Relaxed surfaces of YbGaInPd (Pnma)

Miller indices refer to the conventional cell with roughly a = 7.2 Å, b = 4.4 Å, c = 10.2 Å. A slab's termination, or an adsorbate's site, needn't be the most stable one. Unless it was free, the lattice is the bulk crystal's, which may come from another functional.

A (001) slab (4 Ga, 4 In, 4 Pd and 4 Yb atoms), relaxed in RPBE:
16
Lattice="4.4936 0 0 0 7.4544 0 0 0 24.0914" pbc="T T F"
Yb 3.37 5.331 7.761
In 1.123 0.374 8.196
Ga 1.123 3.261 8.375
Pd 3.37 2.072 8.987
Pd 1.123 5.441 9.879
Ga 3.37 4.163 10.649
In 3.37 7.146 10.571
Yb 1.123 2.03 11.31
Yb 1.123 5.757 12.781
Ga 3.37 0.436 13.443
In 3.37 3.419 13.52
Pd 1.123 1.714 14.212
Pd 3.37 5.799 15.105
Ga 1.123 6.988 15.717
In 1.123 4.101 15.895
Yb 3.37 1.604 16.33

A (001) slab with H added as an adsorbate (8 Ga, 1 H, 8 In, 8 Pd and 8 Yb atoms), relaxed in RPBE with the first 18 atoms held:
33
Lattice="4.4936 7.4544 0 -4.4936 7.4544 0 0 0 24.0914" pbc="T T F"
Yb -1.123 5.331 6.511
Yb -1.123 12.785 6.511
In -3.37 7.828 6.946
In 1.123 7.828 6.946
Ga 1.123 3.261 7.125
Ga 1.123 10.715 7.125
Pd -1.123 2.072 7.737
Pd -1.123 9.526 7.737
Pd 1.123 5.441 8.629
Pd 1.123 12.896 8.629
In -1.123 7.146 9.321
In 3.37 7.146 9.321
Ga -1.123 4.163 9.399
Ga -1.123 11.617 9.399
Yb 1.123 2.03 10.06
Yb 1.123 9.484 10.06
Yb -3.37 5.757 11.531
Yb 1.123 5.757 11.531
Ga -1.147 7.899 12.197
Ga 3.394 7.899 12.197
In -1.119 3.419 12.278
In -1.128 10.874 12.278
Pd 1.123 9.126 12.89
Pd -3.371 9.175 13.031
Pd -1.146 5.795 13.856
Pd 3.391 5.796 13.855
Ga 1.122 6.861 14.413
Ga -3.371 6.995 14.496
In 1.123 11.523 14.618
In 1.123 4.025 14.739
Yb -1.001 8.994 15.116
Yb 3.246 8.994 15.116
H 1.122 7.902 15.824

A (001) slab with H added as an adsorbate (8 Ga, 1 H, 8 In, 8 Pd and 8 Yb atoms), relaxed in RPBE with the first 18 atoms held:
33
Lattice="4.4936 7.4544 0 -4.4936 7.4544 0 0 0 24.0914" pbc="T T F"
Yb -1.123 5.331 6.511
Yb -1.123 12.785 6.511
In -3.37 7.828 6.946
In 1.123 7.828 6.946
Ga 1.123 3.261 7.125
Ga 1.123 10.715 7.125
Pd -1.123 2.072 7.737
Pd -1.123 9.526 7.737
Pd 1.123 5.441 8.629
Pd 1.123 12.896 8.629
In -1.123 7.146 9.321
In 3.37 7.146 9.321
Ga -1.123 4.163 9.399
Ga -1.123 11.617 9.399
Yb 1.123 2.03 10.06
Yb 1.123 9.484 10.06
Yb -3.37 5.757 11.531
Yb 1.123 5.757 11.531
Ga -1.114 7.861 12.188
Ga 3.356 7.891 12.18
In -1.134 10.846 12.247
In -1.105 3.449 12.289
Pd -3.367 9.111 12.977
Pd 1.121 9.157 12.962
Pd 3.417 5.754 13.857
Pd -1.079 5.774 13.963
Ga 1.215 6.984 14.451
In 1.195 4.067 14.631
Ga -3.432 7.006 14.555
In 1.084 11.513 14.635
Yb -1.103 8.99 15.088
Yb 3.369 9.116 15.089
H -1.718 6.745 15.332

A (001) slab with H added as an adsorbate (8 Ga, 1 H, 8 In, 8 Pd and 8 Yb atoms), relaxed in RPBE with the first 18 atoms held:
33
Lattice="4.4936 7.4544 0 -4.4936 7.4544 0 0 0 24.0914" pbc="T T F"
Yb -1.123 5.331 6.511
Yb -1.123 12.785 6.511
In -3.37 7.828 6.946
In 1.123 7.828 6.946
Ga 1.123 3.261 7.125
Ga 1.123 10.715 7.125
Pd -1.123 2.072 7.737
Pd -1.123 9.526 7.737
Pd 1.123 5.441 8.629
Pd 1.123 12.896 8.629
In -1.123 7.146 9.321
In 3.37 7.146 9.321
Ga -1.123 4.163 9.399
Ga -1.123 11.617 9.399
Yb 1.123 2.03 10.06
Yb 1.123 9.484 10.06
Yb -3.37 5.757 11.531
Yb 1.123 5.757 11.531
In -1.121 3.415 12.239
Ga -1.117 7.927 12.192
In -1.125 10.901 12.221
Ga 3.367 7.823 12.263
Pd -3.369 9.229 12.986
Pd 1.126 9.242 12.982
Pd -1.138 5.843 13.848
Pd 3.37 5.724 14.008
Ga 1.081 7.052 14.442
Ga -3.333 7.057 14.454
In 1.01 4.139 14.688
In 1.26 11.584 14.742
Yb 3.368 9.035 15.112
Yb -1.115 9.273 15.087
H -0.936 11.916 15.213
